Relaxed structures from a DFT study of WCl5 adsorbed on TiN(111), with a full layer of O in the places of the next N

They can include metastable forms and reference structures, such as a clean host or a free molecule. Learned potentials proposed many of the starting structures, and made any amorphous part.

A slab (Cl5N36O24Ti48W, net moment 1 μB), relaxed in r2SCAN+rVV10 with the first 48 atoms held:
114
Lattice="10.3475 0 0 -5.1737 8.9612 0 0 0 30" pbc="T T F"
O 1.725 0 5
O 6.898 0 5
O -0.862 1.494 5
O 4.311 1.494 5
O 1.725 2.987 5
O 6.898 2.987 5
O -0.862 4.481 5
O 4.311 4.481 5
O -3.449 5.974 5
O 1.725 5.974 5
O -0.862 7.468 5
O 4.311 7.468 5
Ti 3.449 0 5.95
Ti 8.623 0 5.95
Ti 0.862 1.494 5.95
Ti 6.036 1.494 5.95
Ti -1.725 2.987 5.95
Ti 3.449 2.987 5.95
Ti 0.862 4.481 5.95
Ti 6.036 4.481 5.95
Ti -1.725 5.974 5.95
Ti 3.449 5.974 5.95
Ti -4.311 7.468 5.95
Ti 0.862 7.468 5.95
N 0 0 7.17
N 5.174 0 7.17
N 2.587 1.494 7.17
N 7.761 1.494 7.17
N 0 2.987 7.17
N 5.174 2.987 7.17
N -2.587 4.481 7.17
N 2.587 4.481 7.17
N 0 5.974 7.17
N 5.174 5.974 7.17
N -2.587 7.468 7.17
N 2.587 7.468 7.17
Ti 1.725 0 8.389
Ti 6.898 0 8.389
Ti -0.862 1.494 8.389
Ti 4.311 1.494 8.389
Ti 1.725 2.987 8.389
Ti 6.898 2.987 8.389
Ti -0.862 4.481 8.389
Ti 4.311 4.481 8.389
Ti -3.449 5.974 8.389
Ti 1.725 5.974 8.389
Ti -0.862 7.468 8.389
Ti 4.311 7.468 8.389
N 3.45 0.002 9.61
N 8.624 0.001 9.61
N 0.863 1.495 9.609
N 6.036 1.495 9.608
N -1.723 2.988 9.61
N 3.45 2.989 9.609
N 0.863 4.482 9.609
N 6.037 4.482 9.609
N -1.723 5.975 9.608
N 3.45 5.976 9.608
N -4.311 7.469 9.61
N 0.863 7.47 9.609
Ti 0.002 0.003 10.819
Ti 5.175 0.004 10.82
Ti 2.587 1.497 10.821
Ti 7.761 1.496 10.817
Ti 0.003 2.989 10.821
Ti 5.176 2.989 10.818
Ti -2.584 4.484 10.819
Ti 2.589 4.485 10.82
Ti 0 5.977 10.819
Ti 5.174 5.976 10.821
Ti -2.585 7.469 10.817
Ti 2.588 7.468 10.821
N 1.724 0.003 12.06
N 6.9 0.003 12.058
N -0.859 1.495 12.06
N 4.314 1.494 12.056
N 1.724 2.986 12.059
N 6.901 2.989 12.057
N -0.863 4.483 12.056
N 4.313 4.485 12.058
N -3.448 5.977 12.058
N 1.727 5.978 12.059
N -0.862 7.471 12.057
N 4.312 7.469 12.059
Ti 3.458 0.01 13.302
Ti 8.627 0.012 13.302
Ti 0.87 1.507 13.325
Ti 6.042 1.505 13.301
Ti -1.72 3 13.302
Ti 3.456 3.002 13.286
Ti 0.872 4.495 13.287
Ti 6.042 4.492 13.301
Ti -1.717 5.985 13.301
Ti 3.454 5.984 13.31
Ti -4.304 7.478 13.302
Ti 0.869 7.478 13.301
O 5.175 0.003 14.229
O 2.59 1.493 14.223
O 7.761 1.495 14.227
O -0.002 2.99 14.223
O 5.179 2.988 14.225
O -2.585 4.483 14.229
O 2.587 4.48 14.236
O -0.002 5.979 14.225
O 5.175 5.974 14.23
O -2.586 7.469 14.227
O 2.587 7.469 14.23
O 5.173 8.959 14.225
Cl 0.858 1.487 17.147
Cl 3.851 2.674 17.075
Cl 0.401 4.671 17.077
W 1.939 3.346 18
Cl 3.005 5.195 18.877
Cl 1.503 2.623 20.07

A slab (Cl5N36O24Ti48W, net moment 1 μB), relaxed in r2SCAN+rVV10 with the first 48 atoms held:
114
Lattice="10.3475 0 0 -5.1737 8.9612 0 0 0 30" pbc="T T F"
O 1.725 0 5
O 6.898 0 5
O -0.862 1.494 5
O 4.311 1.494 5
O 1.725 2.987 5
O 6.898 2.987 5
O -0.862 4.481 5
O 4.311 4.481 5
O -3.449 5.974 5
O 1.725 5.974 5
O -0.862 7.468 5
O 4.311 7.468 5
Ti 3.449 0 5.95
Ti 8.623 0 5.95
Ti 0.862 1.494 5.95
Ti 6.036 1.494 5.95
Ti -1.725 2.987 5.95
Ti 3.449 2.987 5.95
Ti 0.862 4.481 5.95
Ti 6.036 4.481 5.95
Ti -1.725 5.974 5.95
Ti 3.449 5.974 5.95
Ti -4.311 7.468 5.95
Ti 0.862 7.468 5.95
N 0 0 7.17
N 5.174 0 7.17
N 2.587 1.494 7.17
N 7.761 1.494 7.17
N 0 2.987 7.17
N 5.174 2.987 7.17
N -2.587 4.481 7.17
N 2.587 4.481 7.17
N 0 5.974 7.17
N 5.174 5.974 7.17
N -2.587 7.468 7.17
N 2.587 7.468 7.17
Ti 1.725 0 8.389
Ti 6.898 0 8.389
Ti -0.862 1.494 8.389
Ti 4.311 1.494 8.389
Ti 1.725 2.987 8.389
Ti 6.898 2.987 8.389
Ti -0.862 4.481 8.389
Ti 4.311 4.481 8.389
Ti -3.449 5.974 8.389
Ti 1.725 5.974 8.389
Ti -0.862 7.468 8.389
Ti 4.311 7.468 8.389
N 3.45 0.002 9.609
N 8.624 0.001 9.609
N 0.863 1.495 9.609
N 6.037 1.495 9.609
N -1.723 2.988 9.608
N 3.45 2.989 9.609
N 0.863 4.483 9.609
N 6.036 4.482 9.61
N -1.724 5.976 9.61
N 3.45 5.975 9.61
N -4.311 7.469 9.609
N 0.863 7.469 9.608
Ti 0.003 0.001 10.821
Ti 5.176 0.002 10.818
Ti 2.589 1.498 10.82
Ti 7.764 1.497 10.819
Ti 0.001 2.99 10.819
Ti 5.173 2.988 10.821
Ti -2.585 4.481 10.817
Ti 2.588 4.481 10.821
Ti 0.001 5.979 10.819
Ti 5.175 5.977 10.819
Ti -2.587 7.471 10.821
Ti 2.587 7.47 10.817
N 1.724 -0.001 12.059
N 6.901 0.002 12.057
N -0.863 1.497 12.056
N 4.313 1.498 12.058
N 1.727 2.991 12.059
N 6.9 2.99 12.058
N -0.862 4.484 12.057
N 4.312 4.482 12.059
N -3.45 5.978 12.06
N 1.726 5.977 12.058
N -0.86 7.469 12.056
N 4.315 7.469 12.06
Ti 3.456 0.015 13.286
Ti 8.628 0.013 13.302
Ti 0.871 1.507 13.287
Ti 6.042 1.505 13.301
Ti -1.717 2.998 13.302
Ti 3.454 2.997 13.31
Ti 0.869 4.491 13.301
Ti 6.044 4.491 13.302
Ti -1.716 5.984 13.302
Ti 3.454 5.986 13.302
Ti -4.303 7.482 13.325
Ti 0.868 7.479 13.302
O -0.002 0.003 14.223
O 5.18 0.001 14.225
O 2.587 1.494 14.236
O 7.762 1.496 14.229
O -0.002 2.993 14.225
O 5.175 2.987 14.23
O -2.586 4.482 14.227
O 2.587 4.482 14.23
O 0.001 5.977 14.229
O 5.173 5.972 14.225
O -2.584 7.467 14.223
O 2.587 7.469 14.227
Cl 0.398 1.676 17.077
Cl 6.033 7.452 17.144
Cl -1.324 8.642 17.074
W 1.936 0.351 17.999
Cl 3.003 2.198 18.878
Cl -3.66 8.579 20.068

A slab (Cl5N36O24Ti48W, net moment 1 μB), relaxed in r2SCAN+rVV10 with the first 48 atoms held:
114
Lattice="10.3475 0 0 -5.1737 8.9612 0 0 0 30" pbc="T T F"
O 1.725 0 5
O 6.898 0 5
O -0.862 1.494 5
O 4.311 1.494 5
O 1.725 2.987 5
O 6.898 2.987 5
O -0.862 4.481 5
O 4.311 4.481 5
O -3.449 5.974 5
O 1.725 5.974 5
O -0.862 7.468 5
O 4.311 7.468 5
Ti 3.449 0 5.95
Ti 8.623 0 5.95
Ti 0.862 1.494 5.95
Ti 6.036 1.494 5.95
Ti -1.725 2.987 5.95
Ti 3.449 2.987 5.95
Ti 0.862 4.481 5.95
Ti 6.036 4.481 5.95
Ti -1.725 5.974 5.95
Ti 3.449 5.974 5.95
Ti -4.311 7.468 5.95
Ti 0.862 7.468 5.95
N 0 0 7.17
N 5.174 0 7.17
N 2.587 1.494 7.17
N 7.761 1.494 7.17
N 0 2.987 7.17
N 5.174 2.987 7.17
N -2.587 4.481 7.17
N 2.587 4.481 7.17
N 0 5.974 7.17
N 5.174 5.974 7.17
N -2.587 7.468 7.17
N 2.587 7.468 7.17
Ti 1.725 0 8.389
Ti 6.898 0 8.389
Ti -0.862 1.494 8.389
Ti 4.311 1.494 8.389
Ti 1.725 2.987 8.389
Ti 6.898 2.987 8.389
Ti -0.862 4.481 8.389
Ti 4.311 4.481 8.389
Ti -3.449 5.974 8.389
Ti 1.725 5.974 8.389
Ti -0.862 7.468 8.389
Ti 4.311 7.468 8.389
N 3.45 0.001 9.609
N 8.624 0.002 9.609
N 0.863 1.495 9.608
N 6.037 1.495 9.608
N -1.724 2.99 9.61
N 3.45 2.988 9.609
N 0.862 4.483 9.61
N 6.037 4.482 9.61
N -1.724 5.976 9.609
N 3.45 5.976 9.608
N -4.31 7.469 9.609
N 0.863 7.469 9.61
Ti 0.003 0.004 10.82
Ti 5.176 0.004 10.818
Ti 2.586 1.496 10.82
Ti 7.761 1.496 10.817
Ti 0.002 2.988 10.818
Ti 5.175 2.987 10.819
Ti -2.585 4.486 10.822
Ti 2.589 4.484 10.818
Ti -0.001 5.978 10.822
Ti 5.174 5.977 10.818
Ti -2.584 7.468 10.822
Ti 2.591 7.469 10.819
N 1.724 0.005 12.057
N 6.901 0.003 12.057
N -0.861 1.497 12.059
N 4.314 1.498 12.056
N 1.725 2.989 12.059
N 6.9 2.989 12.057
N -0.862 4.485 12.062
N 4.312 4.482 12.057
N -3.445 5.976 12.061
N 1.727 5.976 12.057
N -0.862 7.467 12.061
N 4.311 7.47 12.057
Ti 3.457 0.011 13.285
Ti 8.631 0.011 13.302
Ti 0.871 1.502 13.31
Ti 6.044 1.507 13.304
Ti -1.716 2.998 13.302
Ti 3.456 2.997 13.302
Ti 0.87 4.491 13.302
Ti 6.041 4.494 13.3
Ti -1.72 5.99 13.328
Ti 3.454 5.987 13.303
Ti -4.306 7.479 13.287
Ti 0.868 7.482 13.299
O 0.001 0.004 14.229
O 5.18 0.004 14.223
O 2.587 1.496 14.229
O 7.76 1.494 14.227
O 0.001 2.987 14.228
O 5.174 2.986 14.229
O 2.589 4.482 14.227
O 7.758 4.479 14.227
O 0.005 5.976 14.227
O 5.169 5.971 14.222
O -2.59 7.475 14.233
O 2.589 7.468 14.229
Cl 3.908 0.227 17.089
Cl 5.666 7.145 17.092
Cl -1.68 5.991 17.201
W -2.782 7.851 18.022
Cl 1.283 0.729 18.869
Cl -2.388 7.141 20.104

A slab (Cl5N36O24Ti48W, net moment 1.9 μB), relaxed in r2SCAN+rVV10 with the first 48 atoms held:
114
Lattice="10.3475 0 0 -5.1737 8.9612 0 0 0 30" pbc="T T F"
O 1.725 0 5
O 6.898 0 5
O -0.862 1.494 5
O 4.311 1.494 5
O 1.725 2.987 5
O 6.898 2.987 5
O -0.862 4.481 5
O 4.311 4.481 5
O -3.449 5.974 5
O 1.725 5.974 5
O -0.862 7.468 5
O 4.311 7.468 5
Ti 3.449 0 5.95
Ti 8.623 0 5.95
Ti 0.862 1.494 5.95
Ti 6.036 1.494 5.95
Ti -1.725 2.987 5.95
Ti 3.449 2.987 5.95
Ti 0.862 4.481 5.95
Ti 6.036 4.481 5.95
Ti -1.725 5.974 5.95
Ti 3.449 5.974 5.95
Ti -4.311 7.468 5.95
Ti 0.862 7.468 5.95
N 0 0 7.17
N 5.174 0 7.17
N 2.587 1.494 7.17
N 7.761 1.494 7.17
N 0 2.987 7.17
N 5.174 2.987 7.17
N -2.587 4.481 7.17
N 2.587 4.481 7.17
N 0 5.974 7.17
N 5.174 5.974 7.17
N -2.587 7.468 7.17
N 2.587 7.468 7.17
Ti 1.725 0 8.389
Ti 6.898 0 8.389
Ti -0.862 1.494 8.389
Ti 4.311 1.494 8.389
Ti 1.725 2.987 8.389
Ti 6.898 2.987 8.389
Ti -0.862 4.481 8.389
Ti 4.311 4.481 8.389
Ti -3.449 5.974 8.389
Ti 1.725 5.974 8.389
Ti -0.862 7.468 8.389
Ti 4.311 7.468 8.389
N 8.625 0.003 9.617
N 0.87 1.482 9.597
N 6.044 1.509 9.597
N -1.726 2.995 9.614
N 3.45 2.99 9.617
N 0.86 4.488 9.612
N 6.043 4.484 9.613
N -1.724 5.976 9.604
N 3.436 5.976 9.597
N -4.304 7.469 9.613
N 0.858 7.463 9.614
N -1.726 8.954 9.615
Ti 5.196 0.039 10.771
Ti 2.58 1.473 10.824
Ti 7.754 1.522 10.826
Ti 0.022 2.956 10.772
Ti 5.201 2.996 10.828
Ti 2.574 4.502 10.831
Ti 5.135 5.977 10.773
Ti 2.573 7.453 10.824
Ti -5.149 8.96 10.832
Ti -2.561 4.53 10.88
Ti -0.048 5.979 10.874
Ti -2.559 7.427 10.875
N -0.83 4.433 12.009
N 6.841 5.978 12.012
N -0.832 7.521 12.01
N 1.726 0.003 12.059
N 6.898 0.012 12.054
N -0.853 1.494 12.058
N 4.322 1.497 12.054
N 1.726 2.98 12.059
N 6.9 2.991 12.06
N 4.306 4.487 12.058
N 1.726 5.977 12.057
N 4.306 7.467 12.059
Ti -1.706 3.044 13.217
Ti 0.816 4.503 13.22
Ti 6.074 4.527 13.219
Ti -4.269 7.436 13.222
Ti 0.817 7.463 13.216
Ti -1.705 8.918 13.217
Ti 3.47 5.991 13.342
Ti 8.636 0.01 13.359
Ti 0.866 1.525 13.361
Ti 6.034 1.486 13.367
Ti 3.45 3.004 13.358
O -0.007 0.014 14.209
O 5.177 0.004 14.232
O 2.589 1.506 14.215
O 7.757 1.482 14.217
O 0 2.991 14.234
O 5.165 2.973 14.211
O 2.599 4.477 14.213
O 5.169 5.975 14.242
O 2.599 7.479 14.212
O -2.583 4.489 14.355
O -0.001 5.978 14.351
O -2.583 7.468 14.357
Ti -1.719 5.979 14.982
Cl 5.328 4.122 17.167
Cl -1.668 5.976 17.18
Cl 2.169 5.977 17.183
Cl 5.33 7.828 17.166
W 4.296 5.976 17.861
Cl 4.322 5.976 20.094

A slab (Cl5N36O24Ti48W, net moment 1 μB), relaxed in r2SCAN+rVV10 with the first 48 atoms held:
114
Lattice="10.3475 0 0 -5.1737 8.9612 0 0 0 30" pbc="T T F"
O 1.725 0 5
O 6.898 0 5
O -0.862 1.494 5
O 4.311 1.494 5
O 1.725 2.987 5
O 6.898 2.987 5
O -0.862 4.481 5
O 4.311 4.481 5
O -3.449 5.974 5
O 1.725 5.974 5
O -0.862 7.468 5
O 4.311 7.468 5
Ti 3.449 0 5.95
Ti 8.623 0 5.95
Ti 0.862 1.494 5.95
Ti 6.036 1.494 5.95
Ti -1.725 2.987 5.95
Ti 3.449 2.987 5.95
Ti 0.862 4.481 5.95
Ti 6.036 4.481 5.95
Ti -1.725 5.974 5.95
Ti 3.449 5.974 5.95
Ti -4.311 7.468 5.95
Ti 0.862 7.468 5.95
N 0 0 7.17
N 5.174 0 7.17
N 2.587 1.494 7.17
N 7.761 1.494 7.17
N 0 2.987 7.17
N 5.174 2.987 7.17
N -2.587 4.481 7.17
N 2.587 4.481 7.17
N 0 5.974 7.17
N 5.174 5.974 7.17
N -2.587 7.468 7.17
N 2.587 7.468 7.17
Ti 1.725 0 8.389
Ti 6.898 0 8.389
Ti -0.862 1.494 8.389
Ti 4.311 1.494 8.389
Ti 1.725 2.987 8.389
Ti 6.898 2.987 8.389
Ti -0.862 4.481 8.389
Ti 4.311 4.481 8.389
Ti -3.449 5.974 8.389
Ti 1.725 5.974 8.389
Ti -0.862 7.468 8.389
Ti 4.311 7.468 8.389
N 3.45 0.002 9.609
N 8.624 0.002 9.609
N 0.863 1.495 9.609
N 6.037 1.495 9.61
N -1.725 2.989 9.609
N 3.45 2.989 9.61
N 0.863 4.482 9.609
N 6.037 4.482 9.61
N -1.724 5.976 9.609
N 3.451 5.975 9.609
N -4.31 7.469 9.609
N 0.863 7.469 9.609
Ti 0.002 0.002 10.819
Ti 5.176 0.002 10.819
Ti 2.588 1.496 10.818
Ti 7.762 1.496 10.819
Ti 0 2.99 10.818
Ti 5.175 2.99 10.82
Ti -2.585 4.484 10.821
Ti 2.588 4.483 10.819
Ti 0.001 5.977 10.82
Ti 5.176 5.978 10.82
Ti -2.585 7.47 10.821
Ti 2.589 7.469 10.818
N 1.725 0.002 12.057
N 6.9 0.004 12.058
N -0.862 1.496 12.058
N 4.314 1.498 12.059
N 1.727 2.99 12.058
N 6.899 2.989 12.06
N -0.861 4.482 12.059
N 4.312 4.482 12.06
N -3.448 5.977 12.06
N 1.727 5.976 12.057
N -0.861 7.47 12.057
N 4.312 7.47 12.059
Ti 3.456 0.012 13.294
Ti 8.629 0.01 13.301
Ti 0.868 1.505 13.298
Ti 6.043 1.504 13.31
Ti -1.717 3 13.304
Ti 3.456 2.999 13.312
Ti 0.867 4.492 13.301
Ti 6.046 4.497 13.305
Ti -1.718 5.987 13.298
Ti 3.457 5.988 13.305
Ti -4.302 7.479 13.3
Ti 0.869 7.479 13.295
O 5.175 0 14.223
O 10.345 0.002 14.225
O 2.586 1.495 14.221
O 7.761 1.494 14.229
O 0.001 2.987 14.229
O 5.176 2.991 14.226
O -2.585 4.482 14.23
O 2.588 4.481 14.229
O 0.003 5.973 14.226
O 5.174 5.977 14.23
O -2.584 7.473 14.237
O 2.586 7.469 14.229
Cl 1.308 0.29 17.084
Cl -0.444 7.25 17.076
Cl 4.29 1.48 17.165
W -1.956 8.581 18.024
Cl -3.045 6.744 18.899
Cl 3.577 0.388 20.091

A slab (Cl5N36O24Ti48W, net moment 0.9 μB), relaxed in rev-vdW-DF2 with the first 48 atoms held:
114
Lattice="10.362 0 0 -5.181 8.9737 0 0 0 30.042" pbc="T T F"
O 1.727 0 5.007
O 6.908 0 5.007
O -0.863 1.496 5.007
O 4.317 1.496 5.007
O 1.727 2.991 5.007
O 6.908 2.991 5.007
O -0.863 4.487 5.007
O 4.317 4.487 5.007
O -3.454 5.982 5.007
O 1.727 5.982 5.007
O -0.863 7.479 5.007
O 4.317 7.479 5.007
Ti 3.454 0 5.958
Ti 8.635 0 5.958
Ti 0.863 1.496 5.958
Ti 6.045 1.496 5.958
Ti -1.727 2.991 5.958
Ti 3.454 2.991 5.958
Ti 0.863 4.487 5.958
Ti 6.045 4.487 5.958
Ti -1.727 5.982 5.958
Ti 3.454 5.982 5.958
Ti -4.317 7.479 5.958
Ti 0.863 7.479 5.958
N 0 0 7.18
N 5.181 0 7.18
N 2.591 1.496 7.18
N 7.772 1.496 7.18
N 0 2.991 7.18
N 5.181 2.991 7.18
N -2.591 4.487 7.18
N 2.591 4.487 7.18
N 0 5.982 7.18
N 5.181 5.982 7.18
N -2.591 7.479 7.18
N 2.591 7.479 7.18
Ti 1.727 0 8.401
Ti 6.908 0 8.401
Ti -0.863 1.496 8.401
Ti 4.317 1.496 8.401
Ti 1.727 2.991 8.401
Ti 6.908 2.991 8.401
Ti -0.863 4.487 8.401
Ti 4.317 4.487 8.401
Ti -3.454 5.982 8.401
Ti 1.727 5.982 8.401
Ti -0.863 7.479 8.401
Ti 4.317 7.479 8.401
N 3.455 0.002 9.622
N 8.636 0.001 9.623
N 0.864 1.497 9.622
N 6.045 1.497 9.622
N -1.726 2.993 9.622
N 3.455 2.993 9.622
N 0.864 4.488 9.622
N 6.046 4.489 9.622
N -1.726 5.984 9.622
N 3.455 5.984 9.622
N -4.317 7.479 9.623
N 0.864 7.48 9.622
Ti 0.002 0.003 10.834
Ti 5.183 0.004 10.835
Ti 2.591 1.499 10.836
Ti 7.773 1.498 10.834
Ti 0.002 2.994 10.836
Ti 5.183 2.994 10.834
Ti -2.588 4.49 10.835
Ti 2.592 4.49 10.835
Ti 0.001 5.986 10.834
Ti 5.182 5.985 10.836
Ti -2.589 7.48 10.834
Ti 2.592 7.48 10.837
N 1.727 0.002 12.074
N 6.91 0.002 12.073
N -0.862 1.497 12.074
N 4.32 1.496 12.071
N 1.727 2.992 12.071
N 6.91 2.994 12.073
N -0.864 4.489 12.071
N 4.319 4.491 12.072
N -3.453 5.985 12.073
N 1.729 5.986 12.073
N -0.862 7.481 12.073
N 4.318 7.48 12.074
Ti 3.46 0.011 13.32
Ti 8.64 0.01 13.32
Ti 0.87 1.508 13.325
Ti 6.05 1.507 13.317
Ti -1.721 3.002 13.32
Ti 3.459 3.003 13.303
Ti 0.871 4.497 13.303
Ti 6.05 4.496 13.318
Ti -1.72 5.992 13.317
Ti 3.458 5.99 13.323
Ti -4.311 7.488 13.32
Ti 0.869 7.487 13.318
O 0 0 14.255
O 5.181 0.002 14.258
O 2.593 1.496 14.253
O 7.772 1.498 14.256
O 0 2.994 14.253
O 5.184 2.992 14.255
O -2.589 4.488 14.258
O 2.59 4.487 14.261
O -0.001 5.985 14.255
O 5.181 5.983 14.258
O -2.589 7.479 14.256
O 2.59 7.479 14.258
Cl 0.868 1.502 17.242
Cl 3.84 2.738 17.158
Cl 0.462 4.694 17.159
W 1.931 3.336 18.162
Cl 2.996 5.174 19.078
Cl 1.486 2.565 20.219

A slab (Cl5N36O24Ti48W, net moment 1 μB), relaxed in vdW-DF2 with the first 48 atoms held:
114
Lattice="10.6041 0 0 -5.3021 9.1834 0 0 0 30.744" pbc="T T F"
O 1.768 0 5.124
O 7.069 0 5.124
O -0.883 1.531 5.124
O 4.418 1.531 5.124
O 1.768 3.061 5.124
O 7.069 3.061 5.124
O -0.883 4.592 5.124
O 4.418 4.592 5.124
O -3.535 6.122 5.124
O 1.768 6.122 5.124
O -0.883 7.653 5.124
O 4.418 7.653 5.124
Ti 3.534 0 6.098
Ti 8.837 0 6.098
Ti 0.883 1.531 6.098
Ti 6.186 1.531 6.098
Ti -1.768 3.061 6.098
Ti 3.534 3.061 6.098
Ti 0.883 4.592 6.098
Ti 6.186 4.592 6.098
Ti -1.768 6.122 6.098
Ti 3.534 6.122 6.098
Ti -4.418 7.653 6.098
Ti 0.883 7.653 6.098
N 0 0 7.348
N 5.302 0 7.348
N 2.651 1.531 7.348
N 7.953 1.531 7.348
N 0 3.061 7.348
N 5.302 3.061 7.348
N -2.651 4.592 7.348
N 2.651 4.592 7.348
N 0 6.122 7.348
N 5.302 6.122 7.348
N -2.651 7.653 7.348
N 2.651 7.653 7.348
Ti 1.768 0 8.597
Ti 7.069 0 8.597
Ti -0.883 1.531 8.597
Ti 4.418 1.531 8.597
Ti 1.768 3.061 8.597
Ti 7.069 3.061 8.597
Ti -0.883 4.592 8.597
Ti 4.418 4.592 8.597
Ti -3.535 6.122 8.597
Ti 1.768 6.122 8.597
Ti -0.883 7.653 8.597
Ti 4.418 7.653 8.597
N 0.884 1.532 9.832
N 6.186 1.532 9.831
N -1.767 6.124 9.831
N 3.536 6.125 9.831
N 3.535 0.001 9.852
N 8.838 0.001 9.853
N -1.767 3.063 9.852
N 3.535 3.063 9.852
N 0.885 4.593 9.852
N 6.187 4.593 9.852
N -4.418 7.655 9.853
N 0.884 7.655 9.852
Ti 0.018 0.031 11.093
Ti 5.319 0.031 11.092
Ti 2.621 1.534 11.09
Ti 7.924 1.534 11.087
Ti 0.018 3.037 11.09
Ti 5.32 3.038 11.087
Ti -2.633 4.622 11.092
Ti 2.669 4.623 11.089
Ti -0.029 6.126 11.086
Ti 5.272 6.125 11.09
Ti -2.634 7.629 11.087
Ti 2.668 7.629 11.09
N 4.433 1.532 12.349
N -0.89 4.605 12.348
N 1.761 0.014 12.353
N 7.064 0.013 12.351
N -0.869 1.532 12.353
N 1.761 3.05 12.352
N 7.065 3.052 12.352
N 4.413 4.606 12.35
N -3.521 6.125 12.351
N 1.782 6.125 12.35
N -0.89 7.645 12.352
N 4.412 7.643 12.354
Ti 3.54 0.006 13.57
Ti 8.84 0.007 13.569
Ti -1.766 3.069 13.57
Ti 3.539 3.072 13.556
Ti 0.89 4.601 13.556
Ti 6.192 4.598 13.571
Ti -4.414 7.659 13.569
Ti 0.885 7.662 13.571
Ti 0.888 1.538 13.814
Ti 6.191 1.539 13.783
Ti -1.763 6.132 13.782
Ti 3.539 6.13 13.794
O 0.007 0.013 14.568
O 5.311 0.018 14.569
O 2.641 1.533 14.565
O 7.94 1.532 14.569
O 5.312 3.05 14.567
O 0.006 3.054 14.565
O -2.64 4.608 14.569
O 2.659 4.607 14.573
O -0.015 6.125 14.566
O 5.288 6.121 14.572
O -2.643 7.642 14.569
O 2.656 7.64 14.572
Cl 3.91 2.847 17.52
Cl 0.439 4.811 17.522
Cl 0.887 1.554 17.626
W 1.965 3.457 18.548
Cl 3.042 5.36 19.442
Cl 1.531 2.688 20.652

A slab (Cl5N36O24Ti48W, net moment 1.8 μB), relaxed in rev-vdW-DF2 with the first 48 atoms held:
114
Lattice="10.362 0 0 -5.181 8.9737 0 0 0 30.042" pbc="T T F"
O 1.727 0 5.007
O 6.908 0 5.007
O -0.863 1.496 5.007
O 4.317 1.496 5.007
O 1.727 2.991 5.007
O 6.908 2.991 5.007
O -0.863 4.487 5.007
O 4.317 4.487 5.007
O -3.454 5.982 5.007
O 1.727 5.982 5.007
O -0.863 7.479 5.007
O 4.317 7.479 5.007
Ti 3.454 0 5.958
Ti 8.635 0 5.958
Ti 0.863 1.496 5.958
Ti 6.045 1.496 5.958
Ti -1.727 2.991 5.958
Ti 3.454 2.991 5.958
Ti 0.863 4.487 5.958
Ti 6.045 4.487 5.958
Ti -1.727 5.982 5.958
Ti 3.454 5.982 5.958
Ti -4.317 7.479 5.958
Ti 0.863 7.479 5.958
N 0 0 7.18
N 5.181 0 7.18
N 2.591 1.496 7.18
N 7.772 1.496 7.18
N 0 2.991 7.18
N 5.181 2.991 7.18
N -2.591 4.487 7.18
N 2.591 4.487 7.18
N 0 5.982 7.18
N 5.181 5.982 7.18
N -2.591 7.479 7.18
N 2.591 7.479 7.18
Ti 1.727 0 8.401
Ti 6.908 0 8.401
Ti -0.863 1.496 8.401
Ti 4.317 1.496 8.401
Ti 1.727 2.991 8.401
Ti 6.908 2.991 8.401
Ti -0.863 4.487 8.401
Ti 4.317 4.487 8.401
Ti -3.454 5.982 8.401
Ti 1.727 5.982 8.401
Ti -0.863 7.479 8.401
Ti 4.317 7.479 8.401
N 8.636 0.003 9.63
N 0.871 1.484 9.61
N 6.053 1.511 9.61
N -1.728 2.999 9.627
N 3.455 2.993 9.63
N 0.861 4.494 9.625
N 6.051 4.49 9.626
N -1.726 5.984 9.618
N 3.44 5.984 9.609
N -4.31 7.479 9.626
N 0.859 7.474 9.627
N -1.729 8.967 9.628
Ti 0.022 0 10.847
Ti 5.202 0.038 10.79
Ti 2.585 1.478 10.839
Ti 7.765 1.52 10.841
Ti 0.021 2.961 10.792
Ti 5.205 2.999 10.843
Ti 2.579 4.506 10.845
Ti 5.143 5.986 10.792
Ti 2.579 7.465 10.839
Ti -2.566 4.532 10.89
Ti -0.045 5.987 10.886
Ti -2.565 7.441 10.886
N -0.835 4.444 12.029
N 6.856 5.986 12.03
N -0.837 7.526 12.03
N 1.728 0.003 12.074
N 6.907 0.011 12.07
N -0.856 1.496 12.073
N 4.326 1.499 12.07
N 1.728 2.985 12.075
N 6.909 2.994 12.075
N 4.313 4.491 12.071
N 1.727 5.985 12.071
N 4.313 7.479 12.072
Ti -1.706 3.043 13.235
Ti 0.82 4.504 13.238
Ti 6.075 4.533 13.234
Ti -4.282 7.445 13.237
Ti 0.822 7.478 13.235
Ti -1.706 8.935 13.235
Ti 3.47 5.998 13.348
Ti 8.645 0.007 13.367
Ti 0.868 1.52 13.375
Ti 6.044 1.494 13.381
Ti 3.453 3.008 13.367
O -0.005 0.011 14.242
O 2.591 1.506 14.245
O 7.768 1.486 14.248
O 5.173 2.981 14.244
O 2.601 4.486 14.245
O 2.601 7.485 14.244
O 5.183 0.002 14.26
O -0.001 2.995 14.262
O 5.177 5.984 14.27
O -2.59 4.492 14.382
O 0.003 5.986 14.382
O -2.591 7.48 14.384
Ti -1.724 5.986 15.004
Cl 5.247 4.124 17.236
Cl -1.698 5.985 17.22
Cl 5.245 7.844 17.233
Cl 2.094 5.982 17.253
W 4.222 5.984 17.913
Cl 4.246 5.985 20.149
